Relaxed structures: BeZn3Te4

In BeZn3Te4, a fraction x of the Zn atoms was replaced by Mg. Every composition used one cell of 8 atoms with 3 of these sites, and the atoms and the lattice relaxed.

BeZn3Te4 (P-43m), relaxed in PBEsol+U+D3(BJ)-ATM (our DFT code):
{"group": "P-43m", "cell": {"a": 5.9}, "sites": [["Be", "1a", 0, 0, 0], ["Te", "4e", 0.2381, 0.2381, 0.2381], ["Zn", "3c", 0, 0.5, 0.5]]}

BeZn3Te4 (P-43m), relaxed in BEEF-vdW (VASP):
{"group": "P-43m", "cell": {"a": 6.091}, "sites": [["Be", "1a", 0, 0, 0], ["Te", "4e", 0.2374, 0.2374, 0.2374], ["Zn", "3c", 0, 0.5, 0.5]]}

BeMgZn2Te4 (P-42m), relaxed in PBEsol (VASP):
{"group": "P-42m", "cell": {"a": 6.087, "c": 5.974}, "sites": [["Be", "1a", 0, 0, 0], ["Mg", "1d", 0.5, 0.5, 0], ["Te", "4n", 0.2311, 0.2311, 0.7551], ["Zn", "2f", 0, 0.5, 0.5]]}

BeMgZn2Te4 (P-42m), relaxed in PBEsol+U+D3(BJ)-ATM (our DFT code):
{"group": "P-42m", "cell": {"a": 6.031, "c": 5.902}, "sites": [["Be", "1a", 0, 0, 0], ["Mg", "1d", 0.5, 0.5, 0], ["Te", "4n", 0.2309, 0.2309, 0.7563], ["Zn", "2f", 0, 0.5, 0.5]]}

BeMgZn2Te4 (P-42m), relaxed in BEEF-vdW (VASP):
{"group": "P-42m", "cell": {"a": 6.204, "c": 6.104}, "sites": [["Be", "1a", 0, 0, 0], ["Mg", "1d", 0.5, 0.5, 0], ["Te", "4n", 0.2316, 0.2316, 0.7583], ["Zn", "2f", 0, 0.5, 0.5]]}

BeMgZn2Te4 (P-42m), relaxed in r2SCAN+D3(BJ)-ATM (our DFT code):
{"group": "P-42m", "cell": {"a": 6.097, "c": 5.993}, "sites": [["Be", "1a", 0, 0, 0], ["Mg", "1d", 0.5, 0.5, 0], ["Te", "4n", 0.2322, 0.2322, 0.7553], ["Zn", "2f", 0, 0.5, 0.5]]}

BeMgZn2Te4 (P-42m), relaxed in r2SCAN0 (VASP):
{"group": "P-42m", "cell": {"a": 6.102, "c": 6.005}, "sites": [["Be", "1a", 0, 0, 0], ["Mg", "1d", 0.5, 0.5, 0], ["Te", "4n", 0.2324, 0.2324, 0.7559], ["Zn", "2f", 0, 0.5, 0.5]]}

BeMgZn2Te4 (P-42m), relaxed in HSE06 (VASP):
{"group": "P-42m", "cell": {"a": 6.129, "c": 6.029}, "sites": [["Be", "1a", 0, 0, 0], ["Mg", "1d", 0.5, 0.5, 0], ["Te", "4n", 0.2315, 0.2315, 0.7572], ["Zn", "2f", 0, 0.5, 0.5]]}

BeMg2ZnTe4 (P-42m), relaxed in PBEsol (VASP):
{"group": "P-42m", "cell": {"a": 6.074, "c": 6.275}, "sites": [["Be", "1a", 0, 0, 0], ["Mg", "2f", 0, 0.5, 0.5], ["Te", "4n", 0.2375, 0.2375, 0.2228], ["Zn", "1d", 0.5, 0.5, 0]]}

BeMg2ZnTe4 (P-42m), relaxed in r2SCAN+D3(BJ)-ATM (our DFT code):
{"group": "P-42m", "cell": {"a": 6.092, "c": 6.263}, "sites": [["Be", "1a", 0, 0, 0], ["Mg", "2f", 0, 0.5, 0.5], ["Te", "4n", 0.238, 0.238, 0.2248], ["Zn", "1d", 0.5, 0.5, 0]]}

BeMg2ZnTe4 (P-42m), relaxed in r2SCAN0 (VASP):
{"group": "P-42m", "cell": {"a": 6.099, "c": 6.263}, "sites": [["Be", "1a", 0, 0, 0], ["Mg", "2f", 0, 0.5, 0.5], ["Te", "4n", 0.2378, 0.2378, 0.2253], ["Zn", "1d", 0.5, 0.5, 0]]}

BeMg2ZnTe4 (P-42m), relaxed in HSE06 (VASP):
{"group": "P-42m", "cell": {"a": 6.122, "c": 6.277}, "sites": [["Be", "1a", 0, 0, 0], ["Mg", "2f", 0, 0.5, 0.5], ["Te", "4n", 0.2366, 0.2366, 0.2248], ["Zn", "1d", 0.5, 0.5, 0]]}

BeMg3Te4 (P-43m), relaxed in PBEsol+U+D3(BJ)-ATM (our DFT code):
{"group": "P-43m", "cell": {"a": 6.16}, "sites": [["Be", "1a", 0, 0, 0], ["Mg", "3c", 0, 0.5, 0.5], ["Te", "4e", 0.2292, 0.2292, 0.2292]]}

BeMg3Te4 (P-43m), relaxed in BEEF-vdW (VASP):
{"group": "P-43m", "cell": {"a": 6.322}, "sites": [["Be", "1a", 0, 0, 0], ["Mg", "3c", 0, 0.5, 0.5], ["Te", "4e", 0.2303, 0.2303, 0.2303]]}

BeMg3Te4 (P-43m), relaxed in r2SCAN+D3(BJ)-ATM (our DFT code):
{"group": "P-43m", "cell": {"a": 6.236}, "sites": [["Be", "1a", 0, 0, 0], ["Mg", "3c", 0, 0.5, 0.5], ["Te", "4e", 0.2308, 0.2308, 0.2308]]}

BeMg3Te4 (P-43m), relaxed in r2SCAN0 (VASP):
{"group": "P-43m", "cell": {"a": 6.235}, "sites": [["Be", "1a", 0, 0, 0], ["Mg", "3c", 0, 0.5, 0.5], ["Te", "4e", 0.2309, 0.2309, 0.2309]]}
